Relaxed surfaces of TaNb4Cu15S20 (P-42m)

Miller indices refer to the conventional cell with roughly a = 5.5 Å, c = 27.2 Å. A slab's termination, or an adsorbate's site, needn't be the most stable one. Unless it was free, the lattice is the bulk crystal's, which may come from another functional.

A (001) slab (30 Cu, 8 Nb, 40 S and 2 Ta atoms), relaxed in r2SCAN with the first 50 atoms held:
80
Lattice="7.7548 0 0 0 7.7548 0 0 0 41.8476" pbc="T T F"
Cu 0 0 12.483
Cu 3.877 3.877 12.483
S 0 1.891 13.887
S 3.877 1.987 13.887
S 3.877 5.768 13.887
S 0 5.864 13.887
Nb 0 0 15.218
Cu 1.939 1.939 15.218
Cu 5.816 1.939 15.218
Nb 3.877 3.877 15.218
Cu 1.939 5.816 15.218
Cu 5.816 5.816 15.218
S 1.887 0 16.552
S 5.868 0 16.552
S 1.991 3.877 16.552
S 5.764 3.877 16.552
Cu 0 0 17.958
Cu 3.877 3.877 17.958
S 0 1.887 19.365
S 3.877 1.991 19.365
S 3.877 5.764 19.365
S 0 5.868 19.365
Nb 0 0 20.7
Cu 1.939 1.939 20.698
Cu 5.816 1.939 20.698
Nb 3.877 3.877 20.7
Cu 1.939 5.816 20.698
Cu 5.816 5.816 20.698
S 1.887 0 22.033
S 5.868 0 22.033
S 1.99 3.877 22.033
S 5.765 3.877 22.033
Cu 0 0 23.44
Cu 3.877 3.877 23.44
S 0 1.887 24.848
S 3.877 1.99 24.848
S 3.877 5.765 24.848
S 0 5.868 24.848
Nb 0 0 26.181
Cu 1.939 1.939 26.183
Cu 5.816 1.939 26.183
Nb 3.877 3.877 26.181
Cu 1.939 5.816 26.183
Cu 5.816 5.816 26.183
S 1.887 0 27.516
S 5.868 0 27.516
S 1.991 3.877 27.516
S 5.764 3.877 27.516
Cu 0 0 28.923
Cu 3.877 3.877 28.923
S 3.877 1.843 8.58
S 0 2.016 8.591
S 0 5.739 8.591
S 3.877 5.911 8.58
Cu 0 0 9.819
Ta 3.877 0 9.91
Cu 1.983 1.985 9.857
Cu 5.772 1.985 9.857
Cu 1.983 5.77 9.857
Cu 5.772 5.77 9.857
Ta 0 3.877 9.966
S 1.952 0 11.221
S 5.802 0 11.221
S 1.942 3.877 11.201
S 5.812 3.877 11.201
S 3.877 1.987 30.282
S 3.877 5.768 30.282
S 0 1.864 30.365
S 0 5.891 30.365
Cu 1.98 1.891 31.631
Cu 5.775 1.891 31.631
Nb 3.877 3.877 31.597
Cu 1.98 5.864 31.631
Cu 5.775 5.864 31.631
Nb 0 0 31.76
S 1.962 0 32.952
S 5.793 0 32.952
S 1.98 3.877 32.983
S 5.775 3.877 32.983
Cu 3.877 3.877 34.141

A (001) slab (30 Cu, 8 Nb, 40 S and 2 Ta atoms), relaxed in r2SCAN:
80
Lattice="7.7548 0 0 0 7.7548 0 0 0 41.8476" pbc="T T F"
Cu 0 0 7.731
S 0 1.894 8.889
S 3.877 1.907 8.895
S 3.877 5.848 8.895
S 0 5.861 8.889
Nb 3.877 3.877 10.074
Cu 1.992 1.889 10.225
Cu 5.763 1.889 10.225
Cu 1.992 5.866 10.225
Cu 5.763 5.866 10.225
Nb 0 0 10.28
S 2.012 3.877 11.471
S 5.743 3.877 11.471
S 1.891 0 11.592
S 5.864 0 11.592
Cu 3.877 3.877 12.871
Cu 0 0 12.98
S 3.877 1.99 14.315
S 3.877 5.765 14.315
S 0 1.887 14.362
S 0 5.868 14.362
Nb 3.877 3.877 15.644
Nb 0 0 15.698
Cu 1.95 1.93 15.672
Cu 5.804 1.93 15.672
Cu 1.95 5.825 15.672
Cu 5.804 5.825 15.672
S 1.897 0 17.016
S 5.858 0 17.016
S 1.995 3.877 16.989
S 5.76 3.877 16.989
Cu 0 0 18.424
Cu 3.877 3.877 18.388
S 3.877 1.913 19.64
S 0 1.97 19.639
S 0 5.785 19.639
S 3.877 5.842 19.64
Ta 3.877 0 20.924
Cu 1.939 1.938 20.924
Cu 5.816 1.938 20.924
Ta 0 3.877 20.924
Cu 1.939 5.817 20.924
Cu 5.816 5.817 20.924
S 1.965 0 22.207
S 5.79 0 22.207
S 1.908 3.877 22.209
S 5.847 3.877 22.209
Cu 3.877 3.877 23.424
Cu 0 0 23.459
S 3.877 1.98 24.831
S 3.877 5.775 24.831
S 0 1.882 24.859
S 0 5.873 24.859
Nb 3.877 3.877 26.15
Nb 0 0 26.204
Cu 1.948 1.927 26.175
Cu 5.807 1.927 26.175
Cu 1.948 5.828 26.175
Cu 5.807 5.828 26.175
S 1.887 0 27.533
S 5.868 0 27.533
S 1.99 3.877 27.486
S 5.765 3.877 27.486
Cu 3.877 3.877 28.867
Cu 0 0 28.977
S 3.877 1.986 30.256
S 3.877 5.768 30.256
S 0 1.865 30.376
S 0 5.889 30.376
Cu 1.989 1.886 31.622
Cu 5.766 1.886 31.622
Nb 3.877 3.877 31.568
Cu 1.989 5.869 31.622
Cu 5.766 5.869 31.622
Nb 0 0 31.774
S 1.971 0 32.952
S 5.784 0 32.952
S 1.984 3.877 32.959
S 5.771 3.877 32.959
Cu 3.877 3.877 34.117

A (001) slab (15 Cu, 4 Nb, 20 S and 1 Ta atoms), relaxed in r2SCAN with the first 24 atoms held:
40
Lattice="5.4835 0 0 0 5.4835 0 0 0 40.6154" pbc="T T F"
S 4.147 1.337 12.655
S 1.337 4.147 12.655
Nb 0 0 13.986
Cu 2.742 0 13.986
Cu 0 2.742 13.986
S 1.334 1.334 15.319
S 4.149 4.149 15.319
Cu 0 0 16.726
S 4.149 1.334 18.133
S 1.334 4.149 18.133
Nb 0 0 19.467
Cu 2.742 0 19.465
Cu 0 2.742 19.465
S 1.334 1.334 20.801
S 4.149 4.149 20.801
Cu 0 0 22.208
S 4.149 1.334 23.616
S 1.334 4.149 23.616
Nb 0 0 24.949
Cu 2.742 0 24.951
Cu 0 2.742 24.951
S 1.334 1.334 26.284
S 4.149 4.149 26.284
Cu 0 0 27.691
S 4.047 1.437 7.44
S 1.437 4.047 7.44
Cu 2.742 0 8.643
Cu 0 2.742 8.643
Ta 2.742 2.742 8.778
S 1.348 1.348 9.974
S 4.136 4.136 9.974
Cu 0 0 11.247
S 4.141 1.343 29.119
S 1.343 4.141 29.119
Nb 0 0 30.418
Cu 2.742 0 30.473
Cu 0 2.742 30.473
S 1.333 1.333 31.85
S 4.151 4.151 31.85
Cu 0 0 33.011

A (101) slab (30 Cu, 8 Nb, 40 S and 2 Ta atoms), relaxed in r2SCAN with the first 33 atoms held:
80
Lattice="5.4835 0 0 0 27.4998 0 0 0 26.7406" pbc="T T F"
Nb 0 14.796 11.23
Cu 2.742 14.798 11.231
S 4.147 21.738 11.279
Cu 0 3.506 11.731
S 1.334 10.464 11.711
Cu 0 17.482 11.777
S 1.391 24.332 11.751
S 4.149 13.223 12.272
Nb 0 20.167 12.323
Cu 2.742 20.167 12.323
S 4.093 26.849 12.264
S 1.337 1.921 12.842
Cu 0 8.875 12.823
S 1.334 15.837 12.804
Cu 0 22.847 12.868
S 4.149 4.532 13.376
S 4.149 18.594 13.365
Cu 2.742 25.313 13.37
Cu 0 0.279 13.872
S 1.334 7.289 13.937
Cu 0 14.251 13.917
S 1.337 21.205 13.899
Nb 0 2.959 14.417
Cu 2.742 2.959 14.418
S 4.149 9.903 14.469
S 4.093 23.777 14.477
Cu 0 5.644 14.964
S 1.334 12.662 15.03
Cu 0 19.62 15.01
S 1.391 26.294 14.989
S 4.147 1.388 15.462
Nb 0 8.331 15.51
Cu 2.742 8.329 15.51
S 1.445 2.989 7.602
Cu 5.456 9.941 7.687
S 4.069 5.685 8.073
S 1.299 8.378 8.551
Cu 0.477 1.529 9.003
Nb 5.482 4.116 8.979
Cu 2.745 4.105 9.143
S 4.124 11.044 9.09
S 4.072 24.676 9.239
S 1.341 27.098 9.378
Cu 5.358 6.757 9.64
S 1.364 13.719 9.733
Cu 0.072 20.762 9.845
S 4.211 2.503 10.107
Cu 2.712 9.446 10.111
Nb 5.452 9.432 10.18
S 4.128 16.38 10.273
S 1.279 5.156 10.639
Ta 2.754 25.83 10.622
Cu 0.048 12.116 10.718
S 1.355 19.14 10.702
Cu 5.468 25.77 10.664
S 4.093 7.89 11.211
S 4.082 15.224 15.53
S 1.353 4.004 16.042
Cu 0.05 11.006 16.014
Ta 2.745 24.795 16.031
S 1.25 17.954 16.121
Cu 5.46 24.851 16.073
S 4.128 6.748 16.47
Cu 2.703 13.668 16.633
Nb 5.442 13.677 16.556
S 4.178 20.593 16.64
Cu 0.015 2.441 16.902
S 1.365 9.411 17.01
Cu 5.338 16.343 17.112
S 1.339 23.451 17.359
S 4.113 12.063 17.642
Cu 2.709 18.993 17.617
S 4.087 25.939 17.58
Cu 0.439 21.539 17.737
Nb 5.446 18.971 17.772
S 1.284 14.727 18.2
Cu 2.822 24.483 18.592
S 4.033 17.412 18.673
Cu 5.441 13.157 19.047
S 1.407 20.109 19.169

A (201) slab (60 Cu, 16 Nb, 80 S and 4 Ta atoms), relaxed in r2SCAN with the first 81 atoms held:
160
Lattice="5.4835 0 0 0 54.1734 0 0 0 28.9263" pbc="T T F"
S 4.149 14.115 11.758
S 1.334 41.194 11.83
Cu 0 28.758 11.907
S 1.334 16.769 12.028
S 4.149 43.848 12.101
Cu 0 4.392 12.183
Nb 0 31.478 12.183
Cu 2.742 31.479 12.183
S 4.149 19.568 12.313
S 1.334 46.647 12.386
Cu 0 34.204 12.461
S 1.337 22.219 12.585
Cu 0 9.843 12.738
Nb 0 36.932 12.738
Cu 2.742 36.93 12.738
S 4.147 49.299 12.653
S 4.093 24.835 12.905
S 1.391 51.926 12.866
Cu 0 39.659 13.016
S 4.093 0.309 13.126
S 1.391 27.391 13.165
Cu 0 15.301 13.293
Nb 0 42.386 13.293
Cu 2.742 42.388 13.293
S 1.337 2.925 13.446
S 4.147 30.019 13.379
S 1.334 32.67 13.646
Cu 0 45.113 13.571
S 4.149 5.576 13.719
Cu 0 20.752 13.848
Nb 0 47.839 13.848
Cu 2.742 47.839 13.848
S 4.149 35.469 13.931
S 1.334 8.375 14.003
Cu 0 50.56 14.125
S 1.334 38.123 14.201
S 4.149 11.029 14.273
Cu 0 25.977 14.379
Ta 2.742 25.977 14.379
Cu 2.742 53.063 14.379
S 4.149 40.924 14.486
Cu 0 1.394 14.634
S 1.334 13.83 14.558
S 4.149 16.484 14.828
S 1.334 43.578 14.756
Nb 0 4.114 14.911
Cu 2.742 4.115 14.911
Cu 0 31.201 14.911
S 4.149 46.377 15.04
S 1.334 19.283 15.113
Cu 0 6.84 15.188
S 1.337 49.028 15.313
S 4.147 21.934 15.38
Nb 0 9.568 15.466
Cu 2.742 9.566 15.466
Cu 0 36.652 15.466
S 1.391 24.562 15.594
S 4.093 51.645 15.633
Cu 0 12.295 15.743
S 1.391 0.027 15.893
S 4.093 27.118 15.854
Nb 0 15.021 16.021
Cu 2.742 15.023 16.021
Cu 0 42.11 16.021
S 4.147 2.655 16.106
S 1.337 29.735 16.174
Cu 0 17.749 16.298
S 1.334 5.306 16.373
S 4.149 32.385 16.446
Nb 0 20.475 16.576
Cu 2.742 20.474 16.576
Cu 0 47.561 16.576
S 4.149 8.105 16.658
S 1.334 35.184 16.731
S 1.334 10.759 16.928
Cu 0 23.195 16.852
S 4.149 37.838 17.001
Cu 2.742 25.699 17.107
Cu 0 52.786 17.107
Ta 2.742 52.786 17.107
S 4.149 13.56 17.213
S 4.141 25.336 7.546
S 1.432 27.865 7.758
S 1.486 3.479 8.127
S 4.136 6.206 8.389
Cu 0.042 21.387 8.615
S 1.387 8.897 8.674
S 4.112 11.618 8.938
Cu 0.036 26.528 8.9
Ta 2.78 26.496 8.906
S 1.371 14.332 9.19
Nb 0.046 4.726 9.412
S 4.105 17.061 9.438
Cu 0.513 2.144 9.639
Cu 2.795 4.725 9.557
S 1.326 19.85 9.623
Cu 0.019 7.417 9.819
S 4.122 22.522 9.927
Nb 0.005 10.139 9.989
Cu 2.746 10.134 10.083
S 1.351 0.261 10.227
S 1.424 25.086 10.183
Cu 0.005 12.848 10.34
S 4.078 52.019 10.331
S 4.126 27.657 10.419
Nb 0.001 15.574 10.508
Cu 2.741 15.564 10.596
S 4.245 3.207 10.67
S 1.364 30.251 10.812
Cu 5.43 18.292 10.86
S 1.341 5.879 10.986
Cu 2.732 21.027 11.104
Nb 5.472 21.033 11.142
S 4.127 32.95 11.091
S 4.161 8.678 11.256
Cu 0.053 48.156 11.32
Cu 0.017 23.768 11.368
S 1.359 35.704 11.372
S 1.325 11.314 11.528
S 4.126 38.407 11.643
Cu 5.472 53.248 11.636
Ta 2.758 53.3 11.59
Cu 2.763 26.264 11.662
Cu 5.183 28.473 17.112
S 1.314 40.601 17.282
Cu 0.026 3.819 17.433
S 1.352 16.229 17.535
S 4.08 43.22 17.519
Nb 0.044 30.988 17.624
S 4.123 18.998 17.687
Cu 2.773 30.931 17.661
S 1.242 46.004 17.844
Cu 0.005 33.671 17.931
Cu 5.482 9.31 18.001
S 1.331 21.74 17.986
S 4.171 48.674 18.112
Cu 2.741 36.376 18.197
Nb 5.482 36.38 18.159
Cu 5.473 14.791 18.547
Cu 5.475 39.081 18.489
S 4.111 54.048 18.531
S 1.347 51.566 18.555
Nb 5.438 41.796 18.697
Cu 2.694 41.787 18.758
S 4.171 29.499 18.92
Cu 5.329 44.495 18.977
Cu 0.427 49.715 19.12
S 1.387 32.163 19.177
Cu 2.7 47.177 19.235
S 4.135 34.898 19.432
Nb 5.437 47.167 19.392
S 1.346 37.566 19.711
Cu 2.835 52.709 19.681
S 4.098 40.314 19.979
Cu 0.047 30.717 20.188
S 1.289 43.009 20.217
S 4.023 45.698 20.436
Cu 0.007 36.104 20.711
S 1.396 48.428 20.682
Cu 5.44 41.562 21.238
